Relaxed structures: F-43m GaAs(110) on I-42m Cu2CdGeSe4(001)

3 cells of GaAs(110) on 2 of Cu2CdGeSe4(001), with [001] along [100]; the film is strained by +1.8% and −4.0% in the plane and +0.1% along its normal. The learned potential PET-MAD placed the film on the substrate, for up to three pairs of terminations. DFT then relaxed up to 6 Å on each side of the interface, with the rest of the substrate held and the rest of the film rigid, and the same atoms of each slab alone.

The interface (36 As, 8 Cd, 16 Cu, 36 Ga, 8 Ge and 32 Se atoms), relaxed in r2SCAN+rVV10:
136
Lattice="5.754 0 0 0 11.5081 0 0 0 60.48" pbc="T T F"
Cu 2.879 0.012 7.793
Se 4.601 1.435 7.848
Se 1.166 4.33 7.846
Cu 2.879 5.766 7.793
Se 4.601 7.189 7.848
Se 1.166 10.084 7.846
Cd 2.874 2.876 9.301
Cd 2.874 8.63 9.301
Ge 5.753 5.752 9.374
Ge 5.753 11.506 9.374
Se 1.338 1.329 10.862
Se 4.413 4.424 10.862
Se 1.338 7.083 10.862
Se 4.413 10.178 10.862
Cu 2.877 0 12.112
Cu 0 2.877 12.112
Cu 2.877 5.754 12.112
Cu 0 8.631 12.112
Se 4.204 1.55 13.375
Se 1.55 4.204 13.375
Se 4.204 7.304 13.375
Se 1.55 9.958 13.375
Cd 0 0 14.871
Ge 2.877 2.877 14.871
Cd 0 5.754 14.871
Ge 2.877 8.631 14.871
Se 1.55 1.55 16.367
Se 4.204 4.204 16.367
Se 1.55 7.304 16.367
Se 4.204 9.958 16.367
Cu 2.877 0 17.63
Cu 0 2.877 17.63
Cu 2.877 5.754 17.63
Cu 0 8.631 17.63
Se 4.427 1.327 18.894
Se 1.327 4.427 18.894
Se 4.427 7.081 18.894
Se 1.327 10.181 18.894
Ge 0 0 20.39
Cd 2.877 2.877 20.39
Ge 0 5.754 20.39
Cd 2.877 8.631 20.39
Se 1.327 1.327 21.886
Se 4.427 4.427 21.886
Se 1.327 7.081 21.886
Se 4.427 10.181 21.886
Cu 0.043 2.914 23.136
Cu 5.718 8.597 23.13
Cu 2.884 0.009 23.153
Cu 2.877 5.756 23.166
Se 1.522 9.944 24.347
Se 4.234 1.577 24.364
Se 1.52 4.247 24.46
Se 4.237 7.271 24.452
Ge 2.861 8.649 25.844
Ge 2.883 2.865 25.864
Cd 5.706 11.461 25.885
Cd 5.709 5.718 26.086
Se 1.698 1.384 27.297
Se 1.67 7.295 27.426
Se 3.979 10.086 27.379
Se 4.036 4.192 27.519
Cu 0.062 8.867 27.978
Cu 5.678 2.671 28.054
As 0.421 5.873 30.212
As 0.561 9.697 30.224
As 0.419 2.067 30.33
Ga 1.765 0.155 30.808
Ga 1.784 7.737 30.82
Ga 1.722 3.996 30.864
Ga 5.009 9.726 32.329
Ga 4.959 2.059 32.45
Ga 5.023 5.864 32.384
As 3.514 0.124 32.463
As 3.499 3.981 32.483
As 3.554 7.786 32.453
As 0.616 5.89 34.441
Ga 2.101 7.808 34.449
As 0.599 9.711 34.413
Ga 2.079 0.112 34.463
As 0.616 2.044 34.455
Ga 2.077 3.972 34.478
As 3.504 0.127 36.447
Ga 4.972 2.045 36.447
As 3.504 3.964 36.447
Ga 4.972 5.88 36.447
As 3.504 7.8 36.447
Ga 4.972 9.717 36.447
Ga 2.095 0.127 38.446
As 0.627 2.045 38.446
Ga 2.095 3.962 38.446
As 0.627 5.881 38.446
Ga 2.095 7.799 38.446
As 0.627 9.717 38.446
As 3.504 0.127 40.446
Ga 4.972 2.045 40.446
As 3.504 3.964 40.446
Ga 4.972 5.88 40.446
As 3.504 7.8 40.446
Ga 4.972 9.717 40.446
Ga 2.095 0.127 42.445
As 0.627 2.045 42.445
Ga 2.095 3.962 42.445
As 0.627 5.881 42.445
Ga 2.095 7.799 42.445
As 0.627 9.717 42.445
As 3.504 0.127 44.445
Ga 4.972 2.045 44.445
As 3.504 3.964 44.445
Ga 4.972 5.88 44.445
As 3.504 7.8 44.445
Ga 4.972 9.717 44.445
Ga 2.095 0.127 46.444
As 0.627 2.045 46.444
Ga 2.095 3.962 46.444
As 0.627 5.881 46.444
Ga 2.095 7.799 46.444
As 0.627 9.717 46.444
Ga 4.958 2.043 48.423
Ga 4.958 5.879 48.423
Ga 4.958 9.715 48.423
As 3.478 0.126 48.46
As 3.478 3.962 48.46
As 3.478 7.798 48.46
As 0.637 2.039 50.418
As 0.637 5.876 50.418
As 0.637 9.712 50.418
Ga 2.115 0.122 50.533
Ga 2.115 3.958 50.533
Ga 2.115 7.794 50.533
Ga 4.562 2.035 51.989
Ga 4.562 5.871 51.989
Ga 4.562 9.707 51.989
As 3.326 0.117 52.685
As 3.326 3.953 52.685
As 3.326 7.789 52.685

The strained slab of F-43m GaAs(110) alone (36 As and 36 Ga atoms), relaxed in r2SCAN+rVV10:
72
Lattice="5.754 0 0 0 11.5081 0 0 0 35.84" pbc="T T F"
As 0.433 2.041 6.682
As 0.431 5.876 6.681
As 0.433 9.712 6.681
Ga 1.668 0.123 7.376
Ga 1.668 3.959 7.376
Ga 1.669 7.793 7.375
Ga 4.976 2.046 8.833
Ga 4.975 5.881 8.833
Ga 4.976 9.716 8.833
As 3.499 0.127 8.945
As 3.496 3.964 8.947
As 3.496 7.799 8.946
Ga 2.069 0.131 10.941
As 0.587 2.047 10.904
Ga 2.068 3.965 10.942
As 0.589 5.884 10.904
Ga 2.068 7.803 10.942
As 0.589 9.723 10.904
As 3.489 0.132 12.921
Ga 4.957 2.05 12.921
As 3.489 3.969 12.921
Ga 4.957 5.886 12.921
As 3.489 7.804 12.921
Ga 4.957 9.722 12.921
Ga 2.08 0.132 14.92
As 0.612 2.05 14.92
Ga 2.08 3.967 14.92
As 0.612 5.886 14.92
Ga 2.08 7.804 14.92
As 0.612 9.723 14.92
As 3.489 0.132 16.92
Ga 4.957 2.05 16.92
As 3.489 3.969 16.92
Ga 4.957 5.886 16.92
As 3.489 7.804 16.92
Ga 4.957 9.722 16.92
Ga 2.08 0.132 18.919
As 0.612 2.05 18.919
Ga 2.08 3.967 18.919
As 0.612 5.886 18.919
Ga 2.08 7.804 18.919
As 0.612 9.723 18.919
As 3.489 0.132 20.919
Ga 4.957 2.05 20.919
As 3.489 3.969 20.919
Ga 4.957 5.886 20.919
As 3.489 7.804 20.919
Ga 4.957 9.722 20.919
Ga 2.08 0.132 22.918
As 0.612 2.05 22.918
Ga 2.08 3.967 22.918
As 0.612 5.886 22.918
Ga 2.08 7.804 22.918
As 0.612 9.723 22.918
As 3.463 0.131 24.934
Ga 4.943 2.048 24.897
As 3.463 3.967 24.934
Ga 4.943 5.884 24.897
As 3.463 7.803 24.934
Ga 4.943 9.72 24.897
As 0.622 2.045 26.892
As 0.622 5.881 26.892
As 0.622 9.717 26.892
Ga 2.1 0.127 27.007
Ga 2.1 3.963 27.007
Ga 2.1 7.799 27.007
Ga 4.547 2.04 28.463
Ga 4.547 5.876 28.463
Ga 4.547 9.712 28.463
As 3.311 0.122 29.159
As 3.311 3.958 29.159
As 3.311 7.794 29.159
